Relaxed point defects in BaLa3MgAlO8 (Amm2)

Each is one defect in a periodic cell, named by the atoms that it adds and removes. Nearby atoms may have rearranged, and its site needn't be the most stable one. Unless it was free, the lattice is the bulk crystal's, which may come from another functional.

Mg in place of one La atom (Al6Ba6La17Mg7O48, charge -1), loosely relaxed in r2SCAN:
84
Lattice="-10.8633 0 0 -5.4316 8.2118 -6.4107 -5.4316 -8.2118 -6.4107" pbc="T T T"
Ba -10.875 -0.032 -12.762
O -17.67 -1.49 -11.025
O -17.651 1.458 -11.016
O -14.938 -1.47 -10.937
Mg -19.008 -0.009 -10.881
Mg -13.558 -0.007 -10.855
O -14.948 1.451 -10.945
O -12.155 1.4 -10.757
O -12.155 -1.41 -10.714
O -9.583 1.394 -10.667
O -9.581 -1.41 -10.637
Mg -10.775 0 -9.523
La -13.588 -2.761 -9.187
La -8.091 -2.752 -9.202
La -16.261 0.009 -9.211
La -8.096 2.742 -9.211
La -13.583 2.754 -9.199
O -16.355 -2.757 -9.024
O -16.353 2.763 -9.034
O -10.998 3.127 -8.963
O -11.006 -3.158 -8.932
O -13.864 0.083 -8.695
O -7.709 0.055 -8.749
O -10.503 -0.003 -7.503
O -16.116 -5.554 -6.908
O -16.079 5.518 -6.935
O -13.619 -2.559 -6.828
O -8.181 -2.57 -6.845
O -13.615 2.848 -6.824
O -8.182 2.809 -6.842
O -10.731 -5.481 -6.721
O -10.724 5.45 -6.728
O -16.167 -0.009 -6.636
Ba -10.885 -2.671 -6.486
La -8.271 -0.036 -6.497
Ba -10.881 2.64 -6.502
Ba -5.454 -2.777 -6.437
La -13.695 -0.047 -6.376
Ba -16.314 2.754 -6.444
La -13.646 5.416 -6.361
Ba -10.874 8.195 -6.411
La -13.657 -5.573 -6.349
La -8.182 -5.576 -6.328
La -8.211 5.44 -6.339
O -6.821 -4.251 -4.702
Mg -8.152 -2.732 -4.661
O -6.808 4.236 -4.677
Al -10.871 -5.463 -4.595
O -12.218 -4.173 -4.597
O -4.086 -4.224 -4.568
Mg -13.59 -2.743 -4.641
O -12.2 -1.28 -4.551
Al -5.455 -0.005 -4.583
O -12.213 1.253 -4.593
O -6.792 1.298 -4.551
Mg -13.588 2.73 -4.63
Mg -8.157 2.724 -4.648
O -12.202 4.145 -4.561
Al -10.871 5.449 -4.562
O -9.532 -4.155 -4.516
O -9.572 -1.286 -4.478
O -6.785 -1.307 -4.54
O -4.106 -1.317 -4.469
O -9.566 1.268 -4.508
O -4.101 1.304 -4.485
O -9.539 4.139 -4.493
O -4.097 4.206 -4.532
Al -5.45 -5.473 -4.338
Al -10.893 -0.005 -4.299
Al -5.449 5.461 -4.291
La -10.888 -2.785 -2.852
La -5.465 -2.723 -2.798
La -8.095 -0.003 -2.829
La -2.746 -0.007 -2.792
La -10.885 2.74 -2.836
La -5.457 2.696 -2.776
O -5.498 0.003 -2.581
O -10.97 0.029 -2.503
O -8.017 -2.714 -2.335
O -2.643 -2.724 -2.317
O -2.636 2.745 -2.317
O -8.041 2.76 -2.332
O -8.212 0.112 -0.404
O -2.701 0.081 -0.394

Mg in place of one Al atom (Al5Ba6La18Mg7O48, charge -1), relaxed in r2SCAN:
84
Lattice="-10.8633 0 0 -5.4316 8.2118 -6.4107 -5.4316 -8.2118 -6.4107" pbc="T T T"
O -17.659 -1.455 -11.013
O -12.223 -1.462 -10.987
Mg -19.015 0 -11.015
Mg -13.589 -0.005 -11.015
O -17.641 1.438 -10.993
O -14.969 -1.435 -10.902
O -9.538 -1.439 -10.87
O -14.972 1.424 -10.876
O -12.203 1.435 -10.942
O -9.547 1.43 -10.834
La -13.574 -2.753 -9.198
La -8.115 -2.747 -9.204
La -16.323 -0.013 -9.224
La -10.898 -0.023 -9.22
La -13.576 2.744 -9.189
La -8.11 2.739 -9.193
O -16.395 -2.684 -9.003
O -10.965 -2.72 -8.978
O -16.395 2.683 -8.987
O -10.974 2.77 -8.955
O -13.447 0.009 -8.708
O -7.979 0.018 -8.726
O -16.085 -5.511 -6.925
O -10.636 -0.014 -6.882
O -16.114 5.479 -6.874
O -10.68 -5.489 -6.83
O -13.637 -2.697 -6.835
O -8.171 -2.632 -6.833
O -16.135 -0.023 -6.825
O -13.632 2.898 -6.829
O -8.173 2.891 -6.823
O -10.7 5.465 -6.797
La -13.641 -5.528 -6.369
La -8.207 -5.548 -6.356
Ba -16.313 -2.783 -6.443
Ba -10.872 -2.763 -6.42
Ba -16.308 2.733 -6.441
Ba -10.87 2.717 -6.414
La -13.643 5.424 -6.364
La -8.2 5.423 -6.352
Ba -5.44 8.205 -6.412
La -13.655 -0.07 -6.311
La -8.179 -0.087 -6.338
O -12.224 -4.212 -4.559
O -6.782 -4.224 -4.597
Mg -13.623 -2.777 -4.62
Mg -8.125 -2.775 -4.603
O -12.303 -1.36 -4.602
O -6.761 -1.311 -4.566
Mg -10.873 -0.011 -4.608
O -12.311 1.332 -4.588
O -6.785 1.267 -4.599
Mg -13.622 2.757 -4.625
Mg -8.125 2.754 -4.607
O -12.213 4.19 -4.564
O -6.764 4.191 -4.578
Al -10.877 -5.488 -4.455
O -9.538 -4.196 -4.459
O -4.125 -4.198 -4.467
O -4.131 -1.316 -4.469
Al -5.449 -0.011 -4.465
O -4.132 1.297 -4.483
O -9.538 4.182 -4.458
O -4.122 4.183 -4.466
Al -10.876 5.479 -4.487
Al -5.448 -5.488 -4.399
O -9.463 -1.375 -4.439
O -9.469 1.361 -4.416
Al -5.445 5.477 -4.445
La -10.911 -2.645 -2.863
La -10.908 2.665 -2.878
La -5.453 -2.727 -2.793
La -8.164 -0.001 -2.826
La -2.646 -0.001 -2.82
La -5.45 2.719 -2.807
O -5.546 0.004 -2.579
O -11.03 -0.059 -2.513
O -7.946 -2.756 -2.315
O -2.633 -2.726 -2.314
O -7.924 2.803 -2.315
O -2.629 2.796 -2.317
O -8.195 0.128 -0.421
O -2.743 0.146 -0.404
Ba -5.445 -0.007 -0.025

Al in place of one O atom (Al7Ba6La18Mg6O47, charge +3), relaxed in r2SCAN:
84
Lattice="-10.8633 0 0 -5.4316 8.2118 -6.4107 -5.4316 -8.2118 -6.4107" pbc="T T T"
Mg -19.039 -0.039 -11.085
Mg -13.655 -0.045 -11.136
O -12.32 1.499 -11.107
O -17.704 -1.57 -10.952
O -14.973 -1.473 -10.919
O -12.123 -1.426 -10.884
O -17.69 1.415 -10.948
O -15.002 1.429 -10.935
O -9.593 1.432 -10.932
Al -10.891 -2.765 -10.572
O -9.524 -1.328 -10.012
La -11.292 0.329 -9.364
La -18.736 -3.177 -9.316
La -16.262 0.035 -9.274
La -13.64 -2.749 -9.167
La -13.672 2.825 -9.242
La -8.135 2.766 -9.228
O -16.355 2.807 -9.063
O -11.083 2.848 -9.125
O -16.282 -2.914 -9.045
O -11.169 -3.15 -8.842
O -13.624 0.049 -8.756
Al -8.795 -0.659 -8.455
O -10.127 -0.029 -7.388
O -8.226 -1.978 -7.313
O -15.992 5.529 -6.993
O -16.191 0.067 -6.856
O -13.618 2.789 -6.869
O -13.645 -2.556 -6.789
O -8.098 2.75 -6.807
O -16.156 -5.46 -6.719
O -10.808 -5.5 -6.678
O -10.737 5.404 -6.73
Ba -5.498 -2.651 -6.475
Ba -10.799 2.64 -6.505
La -13.576 5.369 -6.459
Ba -10.841 -2.636 -6.431
Ba -16.286 2.806 -6.431
Ba -16.316 8.149 -6.439
Ba -10.909 8.143 -6.401
La -8.242 -5.598 -6.312
La -13.643 -5.436 -6.293
La -13.8 -0.049 -6.327
La -8.159 5.376 -6.33
La -7.949 0.219 -6.053
O -6.86 -4.138 -4.785
Mg -13.546 2.653 -4.765
Al -5.481 -5.397 -4.699
O -12.183 1.192 -4.739
O -12.118 4.027 -4.663
Al -10.907 -5.472 -4.619
O -12.262 -4.195 -4.628
O -9.541 -4.134 -4.586
Mg -13.592 -2.708 -4.63
O -6.76 4.217 -4.612
Al -10.832 5.399 -4.623
O -4.126 -4.137 -4.539
O -12.162 -1.308 -4.472
O -6.759 -1.246 -4.495
O -9.508 1.293 -4.47
O -4.096 1.312 -4.462
Mg -8.111 2.78 -4.512
O -9.483 4.142 -4.548
O -4.052 4.311 -4.528
Mg -8.145 -2.694 -4.418
O -9.519 -1.258 -4.376
O -4.108 -1.28 -4.447
O -6.715 1.352 -4.384
Al -10.864 0.002 -4.299
Al -5.401 0.015 -4.31
La -10.946 -2.83 -2.852
La -5.393 -2.813 -2.8
La -2.693 0.023 -2.76
La -10.753 2.704 -2.787
La -8.123 -0.015 -2.666
La -5.461 2.721 -2.709
O -5.472 -0.013 -2.488
O -10.965 0.185 -2.507
O -7.936 -2.818 -2.38
O -2.661 -2.82 -2.315
O -8.153 2.709 -2.282
O -2.614 2.668 -2.317
O -2.751 0.007 -0.4
O -8.231 -0.221 -0.333

Al in place of one O atom (Al7Ba6La18Mg6O47, charge -1), loosely relaxed in r2SCAN:
84
Lattice="-10.8633 0 0 -5.4316 8.2118 -6.4107 -5.4316 -8.2118 -6.4107" pbc="T T T"
Mg -18.972 0.029 -11.286
O -9.467 1.526 -11.156
Mg -13.585 -0.027 -11.094
O -17.613 -1.482 -10.99
O -14.938 -1.464 -10.966
O -17.624 1.436 -11.016
O -14.939 1.434 -10.988
O -12.22 1.446 -10.949
O -12.129 -1.422 -10.817
Al -10.826 -2.708 -10.662
O -9.46 -1.242 -10.411
La -16.244 0.033 -9.256
La -13.61 -2.776 -9.187
La -13.647 2.812 -9.24
La -8.161 2.783 -9.226
La -8.048 -3.066 -9.111
La -11.223 0.175 -9.08
O -16.215 -2.811 -9.001
O -16.271 2.665 -9.032
O -10.827 2.689 -9.047
O -10.928 -3.065 -8.906
Al -8.531 -0.364 -8.769
O -13.709 -0.046 -8.694
O -16.471 5.54 -6.983
O -11.017 5.438 -6.919
O -16.42 -5.467 -6.836
O -13.574 -2.788 -6.804
O -13.547 2.762 -6.84
O -8.071 2.827 -6.793
O -10.945 -5.48 -6.721
O -8.093 -3.235 -6.739
O -16.314 0.086 -6.612
Ba -16.332 -2.691 -6.462
Ba -10.787 -2.647 -6.463
O -11.299 0.067 -6.548
Ba -10.813 2.737 -6.466
Ba -16.259 2.836 -6.444
La -13.428 5.438 -6.411
La -8.046 5.448 -6.383
Ba -16.277 8.192 -6.424
La -8.119 -5.489 -6.339
La -13.552 -5.325 -6.33
La -13.639 0.024 -6.288
La -7.98 0.203 -6.237
Mg -8.142 -2.758 -4.661
Mg -13.571 2.745 -4.65
Al -10.872 -5.481 -4.582
O -4.117 -4.134 -4.579
Mg -13.58 -2.715 -4.597
O -9.489 -1.247 -4.62
Al -10.894 0.027 -4.574
O -9.513 1.334 -4.568
Mg -8.118 2.792 -4.589
O -9.49 4.2 -4.575
O -4.021 4.348 -4.635
Al -5.42 -5.471 -4.542
O -12.205 -4.16 -4.521
O -9.547 -4.177 -4.512
O -6.754 -4.175 -4.458
O -6.771 -1.28 -4.509
O -4.074 -1.262 -4.543
Al -5.41 0.036 -4.526
O -4.097 1.355 -4.528
O -12.134 4.117 -4.522
O -6.731 4.215 -4.539
Al -10.839 5.457 -4.452
O -12.202 -1.304 -4.385
O -12.213 1.33 -4.377
O -6.753 1.35 -4.412
La -10.845 -2.714 -2.879
La -5.405 -2.728 -2.872
La -8.188 -0.061 -2.804
La -2.73 0.01 -2.787
La -10.788 2.673 -2.823
La -5.446 2.701 -2.745
O -10.714 0.031 -2.591
O -5.369 -0.009 -2.598
O -8.229 -2.772 -2.379
O -2.868 -2.767 -2.339
O -2.885 2.65 -2.33
O -8.218 2.767 -2.325
O -8.152 -0.275 -0.449
O -2.667 -0.154 -0.401
Ba -5.397 -0.036 -0.051

Al in place of one O atom (Al7Ba6La18Mg6O47, charge -3), loosely relaxed in r2SCAN:
84
Lattice="-10.8633 0 0 -5.4316 8.2118 -6.4107 -5.4316 -8.2118 -6.4107" pbc="T T T"
O -14.929 -1.491 -11.065
O -9.463 -1.5 -11.076
Mg -18.946 -0.002 -11.119
O -9.469 1.49 -11.064
O -17.612 -1.47 -10.974
Mg -13.615 -0.004 -11.033
O -17.614 1.467 -10.974
O -14.944 1.473 -11.024
O -12.195 -1.46 -10.924
O -12.189 1.445 -10.893
La -10.71 -0.014 -9.575
La -16.36 -0.006 -9.271
La -8.194 -2.732 -9.197
La -8.194 2.725 -9.192
O -10.724 -2.876 -9.076
La -13.518 -2.638 -9.128
La -13.521 2.632 -9.126
O -10.72 2.892 -9.067
O -16.236 -2.69 -8.993
O -16.25 2.69 -8.979
O -8.055 0.002 -8.88
O -14.02 -0.026 -8.846
O -8.365 -5.286 -8.663
O -16.454 -0.008 -6.871
Al -11.104 0.008 -6.909
O -10.971 -5.472 -6.821
O -13.595 -2.825 -6.779
O -8.129 -2.662 -6.8
O -13.592 2.824 -6.775
O -8.133 2.791 -6.795
O -10.975 5.457 -6.803
O -16.408 -5.473 -6.726
O -16.414 5.454 -6.721
La -13.846 -0.017 -6.47
La -13.491 -5.42 -6.354
Ba -10.84 -2.824 -6.433
Ba -16.303 -2.722 -6.438
La -8.052 -0.043 -6.354
Ba -16.3 2.699 -6.436
Ba -10.84 2.807 -6.428
La -8.159 -5.467 -6.318
La -13.498 5.4 -6.349
La -8.152 5.377 -6.313
Al -5.413 -5.432 -4.599
O -4.065 -4.168 -4.625
Mg -8.134 -2.751 -4.558
Mg -13.574 -2.735 -4.578
Mg -13.57 2.724 -4.563
O -4.068 4.156 -4.633
Al -5.412 5.422 -4.612
O -9.507 -4.194 -4.505
O -6.775 -4.183 -4.536
O -6.756 -1.308 -4.455
O -4.111 -1.301 -4.524
O -6.762 1.283 -4.473
O -4.101 1.283 -4.512
Mg -8.133 2.73 -4.544
O -9.506 4.179 -4.495
O -6.768 4.162 -4.52
Al -10.842 5.474 -4.465
Al -10.845 -5.478 -4.439
O -12.182 -4.175 -4.442
O -9.504 -1.345 -4.41
Al -10.885 -0.005 -4.357
Al -5.443 -0.008 -4.38
O -9.513 1.336 -4.372
O -12.178 4.168 -4.447
O -12.213 -1.372 -4.154
O -12.203 1.37 -4.088
La -10.795 -2.761 -2.789
La -5.426 -2.807 -2.797
La -8.166 -0.01 -2.763
La -2.759 -0.018 -2.76
La -10.786 2.779 -2.785
La -5.418 2.8 -2.799
O -10.675 -0.065 -2.474
O -5.367 -0.008 -2.545
O -2.924 -2.854 -2.252
O -8.149 -2.805 -2.299
O -8.141 2.799 -2.299
O -8.116 0.019 -0.416
O -2.684 0.122 -0.404
Ba -10.869 -0.004 -0.05
Ba -5.415 -0.003 -0.034

Al in place of one O atom (Al7Ba6La18Mg6O47, charge +2, atomic moments summing to 0.4 μB), relaxed in r2SCAN:
84
Lattice="-10.8633 0 0 -5.4316 8.2118 -6.4107 -5.4316 -8.2118 -6.4107" pbc="T T T"
Mg -13.587 0.008 -11.123
O -17.636 -1.479 -10.992
O -14.947 -1.46 -10.993
O -12.222 -1.449 -10.992
O -9.533 -1.433 -10.979
Mg -18.977 -0.015 -11.018
O -17.624 1.456 -10.953
O -14.956 1.468 -10.978
O -12.201 1.433 -10.932
O -9.536 1.407 -10.921
La -16.246 -0.002 -9.378
La -10.917 -0.013 -9.434
La -13.566 -2.666 -9.247
La -8.19 -2.715 -9.206
La -13.58 2.717 -9.23
La -8.178 2.711 -9.197
O -16.239 -2.765 -9.019
O -10.878 -2.701 -9.045
O -16.238 2.766 -9.005
O -10.865 2.787 -9.034
O -13.521 -0.009 -8.779
O -7.861 -0.02 -8.842
O -8.429 -5.265 -8.679
O -16.128 -0.023 -6.966
O -11.052 -5.477 -6.837
O -8.062 -2.605 -6.847
O -13.568 -2.502 -6.828
O -13.564 2.772 -6.836
O -8.115 2.873 -6.836
O -11 5.464 -6.834
O -16.369 -5.481 -6.743
O -16.381 5.431 -6.728
Ba -10.956 -2.88 -6.484
La -7.554 -0.129 -6.521
Ba -10.955 2.897 -6.485
La -8.152 -5.477 -6.36
Ba -16.23 -2.803 -6.439
La -13.739 -0.081 -6.384
Ba -16.248 2.73 -6.43
La -8.139 5.36 -6.358
La -13.553 -5.592 -6.341
Al -10.245 0.06 -6.262
La -13.576 5.425 -6.335
O -9.657 -1.164 -4.979
O -9.73 1.227 -4.82
Mg -8.19 -2.698 -4.71
Mg -8.186 2.678 -4.702
Al -5.442 -5.471 -4.557
O -9.545 -4.157 -4.597
O -4.077 -4.215 -4.583
O -6.765 1.257 -4.562
O -9.536 4.168 -4.572
O -4.1 4.188 -4.578
Al -5.448 5.456 -4.58
Al -10.878 -5.459 -4.488
O -12.221 -4.176 -4.478
O -6.802 -4.174 -4.538
Mg -13.591 -2.745 -4.529
O -6.746 -1.317 -4.494
O -4.142 -1.32 -4.489
O -4.091 1.263 -4.501
O -6.794 4.147 -4.485
O -12.212 4.161 -4.479
Al -10.875 5.467 -4.512
Mg -13.592 2.729 -4.445
O -12.244 -1.296 -4.28
Al -5.421 -0.009 -4.337
Al -11.017 -0.008 -4.077
O -12.211 1.334 -3.956
La -5.461 -2.825 -2.845
La -8.107 -0.015 -2.752
La -5.454 2.796 -2.828
La -10.79 2.906 -2.761
La -10.837 -2.843 -2.743
La -2.889 -0.063 -2.69
O -10.461 -0.3 -2.468
O -5.443 0.023 -2.53
O -8.303 -2.66 -2.382
O -8.324 2.619 -2.387
O -2.87 -2.762 -2.297
O -8.118 0.129 -0.403
O -2.709 0.165 -0.404
Ba -10.858 -0.007 -0.04
Ba -5.442 -0.01 -0.026

Al in place of one O atom (Al7Ba6La18Mg6O47, charge +4, atomic moments summing to 0.4 μB), relaxed in r2SCAN:
84
Lattice="-10.8633 0 0 -5.4316 8.2118 -6.4107 -5.4316 -8.2118 -6.4107" pbc="T T T"
Mg -13.653 -0.045 -11.157
Mg -19.043 -0.045 -11.103
O -12.325 1.505 -11.135
O -17.702 -1.566 -10.909
O -14.963 -1.471 -10.909
O -12.104 -1.416 -10.873
O -17.696 1.386 -10.853
O -15.003 1.429 -10.949
O -9.59 1.429 -10.889
Al -10.884 -2.768 -10.591
O -9.484 -1.291 -10.01
La -11.33 0.371 -9.385
La -18.705 -3.233 -9.338
La -16.218 0.019 -9.288
La -13.629 -2.758 -9.167
La -13.681 2.841 -9.238
La -8.147 2.81 -9.233
O -16.321 2.839 -9.058
O -11.103 2.863 -9.134
O -16.258 -2.938 -9.049
O -11.094 -3.116 -8.842
O -13.649 0.066 -8.762
Al -8.977 -0.846 -8.383
O -10.135 -0.01 -7.389
O -8.203 -1.997 -7.316
O -16.006 5.541 -6.976
O -16.234 0.07 -6.899
O -13.613 2.826 -6.878
O -13.633 -2.547 -6.785
O -8.078 2.657 -6.825
O -16.124 -5.461 -6.71
O -10.863 -5.512 -6.66
O -10.763 5.422 -6.715
Ba -5.484 -2.646 -6.472
Ba -10.79 2.653 -6.511
La -13.566 5.369 -6.466
Ba -10.885 -2.673 -6.392
Ba -16.281 2.812 -6.435
Ba -10.916 8.142 -6.395
Ba -16.313 8.161 -6.449
La -8.26 -5.574 -6.296
La -13.642 -5.442 -6.301
La -13.805 -0.058 -6.325
La -8.147 5.426 -6.33
La -7.927 0.235 -6.056
O -6.868 -4.13 -4.805
O -12.18 1.175 -4.786
Mg -13.536 2.641 -4.799
Al -5.483 -5.385 -4.709
O -12.103 4.014 -4.665
Al -10.914 -5.476 -4.593
O -12.276 -4.208 -4.614
O -9.544 -4.132 -4.603
Mg -13.601 -2.709 -4.614
O -9.462 4.152 -4.582
O -6.75 4.219 -4.595
Al -10.82 5.398 -4.634
O -4.133 -4.131 -4.536
O -6.758 -1.236 -4.491
O -9.498 1.296 -4.47
O -4.096 1.316 -4.478
Mg -8.101 2.783 -4.526
O -4.033 4.33 -4.544
Mg -8.149 -2.683 -4.433
O -12.17 -1.317 -4.443
O -9.522 -1.252 -4.412
O -4.109 -1.274 -4.447
O -6.712 1.355 -4.375
Al -10.864 0.002 -4.309
Al -5.399 0.021 -4.296
La -10.932 -2.816 -2.839
La -5.402 -2.798 -2.795
La -2.689 0.027 -2.755
La -10.718 2.702 -2.785
La -8.129 -0.019 -2.671
La -5.462 2.726 -2.701
O -5.461 0.004 -2.481
O -10.957 0.198 -2.518
O -7.965 -2.799 -2.39
O -2.681 -2.873 -2.308
O -2.629 2.643 -2.308
O -8.153 2.742 -2.288
O -2.753 -0.085 -0.401
O -8.221 -0.184 -0.328

Al in place of one O atom (Al7Ba6La18Mg6O47, charge -2, atomic moments summing to 0.4 μB), loosely relaxed in r2SCAN:
84
Lattice="-10.8633 0 0 -5.4316 8.2118 -6.4107 -5.4316 -8.2118 -6.4107" pbc="T T T"
O -14.934 -1.491 -11.078
O -9.465 -1.503 -11.094
Mg -18.946 -0.006 -11.107
O -17.618 -1.472 -10.995
O -12.205 -1.466 -10.96
Mg -13.619 -0.011 -11.04
O -14.948 1.463 -11.006
O -9.483 1.467 -10.998
O -12.191 1.434 -10.865
O -17.611 1.46 -10.942
La -10.729 -0.054 -9.584
La -16.349 -0.017 -9.269
La -13.538 -2.672 -9.183
La -8.199 -2.725 -9.203
La -8.199 2.718 -9.182
O -10.767 -2.829 -9.085
La -13.526 2.641 -9.139
O -10.742 2.933 -9.051
O -16.229 -2.695 -9.006
O -16.221 2.69 -8.972
O -8.032 -0.062 -8.863
O -14.003 -0.095 -8.837
O -8.402 -5.26 -8.661
Al -11.048 0.073 -6.889
O -10.973 -5.464 -6.819
O -13.583 -2.661 -6.786
O -8.121 -2.625 -6.806
O -16.401 -0.009 -6.847
O -8.134 2.822 -6.799
O -13.578 2.877 -6.786
O -10.968 5.451 -6.803
O -16.412 -5.487 -6.712
O -16.405 5.437 -6.718
Ba -16.306 -2.755 -6.432
Ba -10.853 -2.81 -6.428
La -13.837 -0.132 -6.436
La -8.035 -0.092 -6.367
Ba -16.296 2.69 -6.433
Ba -10.842 2.812 -6.419
La -13.492 -5.475 -6.341
La -8.166 -5.491 -6.324
La -13.517 5.357 -6.347
La -8.142 5.369 -6.329
Al -5.418 -5.44 -4.582
O -4.056 -4.188 -4.643
Mg -8.139 -2.756 -4.567
Mg -13.578 -2.748 -4.568
Mg -8.134 2.726 -4.553
O -4.077 4.144 -4.615
Al -5.419 5.414 -4.636
O -9.511 -4.195 -4.522
O -6.783 -4.19 -4.539
O -9.495 -1.335 -4.462
O -6.752 -1.318 -4.458
O -4.133 -1.33 -4.498
O -6.765 1.278 -4.476
O -4.079 1.255 -4.534
Mg -13.568 2.712 -4.542
O -9.509 4.182 -4.513
O -6.77 4.154 -4.535
Al -10.849 5.479 -4.494
Al -10.845 -5.479 -4.426
O -12.183 -4.179 -4.442
Al -5.444 -0.011 -4.381
O -12.181 4.164 -4.446
O -12.226 -1.343 -4.277
Al -10.875 0.008 -4.344
O -9.518 1.353 -4.27
O -12.187 1.374 -4.012
La -5.43 -2.806 -2.805
La -10.804 -2.74 -2.791
La -8.162 -0.033 -2.771
La -2.76 -0.044 -2.764
La -10.787 2.822 -2.772
La -5.419 2.805 -2.806
O -10.691 -0.221 -2.473
O -5.378 0.015 -2.544
O -8.163 -2.773 -2.305
O -2.885 -2.823 -2.279
O -8.141 2.909 -2.282
O -8.114 0.18 -0.416
O -2.686 0.172 -0.409
Ba -10.861 -0.001 -0.05
Ba -5.417 -0.004 -0.035

Al in place of one Ba atom (Al7Ba5La18Mg6O48, charge +1), loosely relaxed in r2SCAN:
84
Lattice="-10.8633 0 0 -5.4316 8.2118 -6.4107 -5.4316 -8.2118 -6.4107" pbc="T T T"
O -17.703 -1.427 -11.091
O -14.881 -1.436 -11.125
O -17.697 1.427 -11.09
O -14.889 1.425 -11.119
Mg -19.139 0.004 -10.997
Mg -13.449 -0.006 -10.988
O -9.549 1.496 -10.761
O -12.173 1.49 -10.727
O -12.155 -1.454 -10.603
O -9.563 -1.45 -10.63
La -16.293 0.027 -9.294
La -13.669 -2.736 -9.191
La -8.076 -2.742 -9.191
La -10.846 0.074 -9.249
La -13.661 2.759 -9.209
La -8.08 2.759 -9.203
O -16.283 -2.551 -9.083
O -16.278 2.658 -9.087
O -10.817 -3.115 -8.918
O -10.841 2.98 -8.932
O -13.754 0.034 -8.748
O -8.026 0.071 -8.746
O -16.31 -5.43 -6.865
O -16.329 0.044 -6.877
O -16.311 5.908 -6.874
O -13.603 -2.641 -6.833
O -8.105 -2.562 -6.832
O -13.593 2.605 -6.819
O -8.116 2.675 -6.814
O -10.922 -5.49 -6.717
O -10.894 0.012 -6.69
O -10.902 5.469 -6.717
Ba -10.858 -2.762 -6.471
Ba -16.289 -2.682 -6.442
La -13.706 0.033 -6.401
La -8.016 0.016 -6.398
Ba -16.292 2.74 -6.437
Ba -10.86 2.773 -6.431
La -13.782 -5.507 -6.325
La -7.91 -5.544 -6.321
La -13.689 5.521 -6.324
La -8.034 5.501 -6.318
Al -10.866 -0.006 -4.785
Al -10.864 -5.49 -4.717
Mg -13.588 -2.717 -4.672
Mg -8.133 -2.721 -4.671
O -4.078 4.231 -4.671
O -9.515 -4.174 -4.583
O -6.768 -4.164 -4.571
O -4.09 -4.158 -4.575
Mg -13.586 2.733 -4.622
Mg -8.137 2.733 -4.621
O -6.771 4.223 -4.628
Al -10.866 5.49 -4.633
O -12.207 -4.166 -4.54
O -12.183 -1.289 -4.494
O -9.543 -1.289 -4.502
O -6.764 -1.278 -4.451
O -4.091 -1.27 -4.495
O -12.184 1.269 -4.455
O -9.539 1.265 -4.478
O -6.762 1.296 -4.473
O -4.099 1.3 -4.491
O -12.198 4.168 -4.479
O -9.527 4.17 -4.496
Al -5.427 -5.426 -4.365
Al -5.428 0.01 -4.35
Al -5.425 5.457 -4.293
La -10.846 -2.757 -2.964
La -5.413 -2.744 -2.756
La -8.281 -0.015 -2.824
La -2.595 -0.021 -2.82
La -10.851 2.703 -2.846
La -5.421 2.706 -2.713
O -5.398 -0.002 -2.496
O -10.855 -0.092 -2.356
O -8.216 -2.753 -2.297
O -2.727 -2.711 -2.286
O -8.189 2.675 -2.293
O -2.723 2.691 -2.281
Al -10.86 -0.474 -0.609
O -9.017 -0.129 -0.317
O -1.827 -0.095 -0.307
Ba -5.437 -0.007 -0.005

Al in place of one Mg atom (Al7Ba6La18Mg5O48, charge +1), relaxed in r2SCAN:
84
Lattice="-10.8633 0 0 -5.4316 8.2118 -6.4107 -5.4316 -8.2118 -6.4107" pbc="T T T"
Al -19.013 0.002 -11.09
O -14.967 -1.434 -10.952
Mg -13.58 0.002 -11.049
O -9.46 1.359 -10.95
O -17.701 -1.354 -10.942
O -12.192 -1.434 -10.943
O -9.46 -1.356 -10.949
O -17.703 1.358 -10.947
O -14.967 1.438 -10.949
O -12.194 1.439 -10.945
La -13.583 -2.714 -9.215
La -8.149 -2.73 -9.186
La -16.293 0.005 -9.2
La -10.868 0.004 -9.202
La -13.582 2.717 -9.213
La -8.151 2.729 -9.188
O -16.332 -2.654 -9.005
O -10.816 -2.651 -9.006
O -16.337 2.655 -9.006
O -10.819 2.658 -9.004
O -8.156 0.002 -8.797
O -13.588 -0.001 -8.713
O -16.281 -5.479 -6.802
O -10.887 -5.479 -6.798
O -13.578 -2.791 -6.836
O -8.145 -2.771 -6.808
O -16.322 0.002 -6.779
O -10.874 0.004 -6.776
O -13.577 2.764 -6.832
O -8.145 2.769 -6.809
O -16.29 5.481 -6.799
O -10.896 5.481 -6.8
La -13.583 -5.437 -6.361
Ba -16.295 -2.743 -6.436
Ba -10.863 -2.742 -6.437
Ba -16.294 2.747 -6.436
Ba -10.862 2.749 -6.435
La -13.577 5.45 -6.359
La -8.151 -5.461 -6.348
La -13.578 0.009 -6.325
La -8.146 0.005 -6.331
La -8.145 5.471 -6.346
Mg -13.58 -2.753 -4.608
Mg -8.148 -2.742 -4.605
Mg -8.148 2.745 -4.604
Mg -13.579 2.757 -4.604
Al -10.879 -5.498 -4.491
Al -5.419 -5.498 -4.487
O -12.213 -4.217 -4.515
O -9.536 -4.188 -4.486
O -6.762 -4.187 -4.48
O -4.085 -4.218 -4.52
O -12.203 -1.301 -4.517
O -9.513 -1.287 -4.531
O -6.781 -1.288 -4.519
O -4.093 -1.299 -4.528
Al -10.86 0.001 -4.507
Al -5.435 0.002 -4.505
O -12.202 1.305 -4.514
O -9.514 1.291 -4.529
O -6.781 1.291 -4.52
O -4.092 1.304 -4.525
O -12.212 4.222 -4.516
O -9.534 4.192 -4.488
O -6.762 4.189 -4.479
O -4.084 4.222 -4.523
Al -10.878 5.503 -4.488
Al -5.419 5.501 -4.489
La -10.857 -2.727 -2.825
La -5.43 -2.725 -2.824
La -8.152 0.001 -2.786
La -2.72 0 -2.799
La -10.857 2.733 -2.826
La -5.43 2.731 -2.823
O -10.838 -0.001 -2.599
O -5.441 0.003 -2.599
O -8.16 -2.69 -2.316
O -2.727 -2.741 -2.313
O -8.158 2.689 -2.319
O -2.728 2.745 -2.313
O -2.714 0.003 -0.429
O -8.147 -0.005 -0.236
Ba -10.886 0.002 -0.047
Ba -5.41 0.001 -0.047
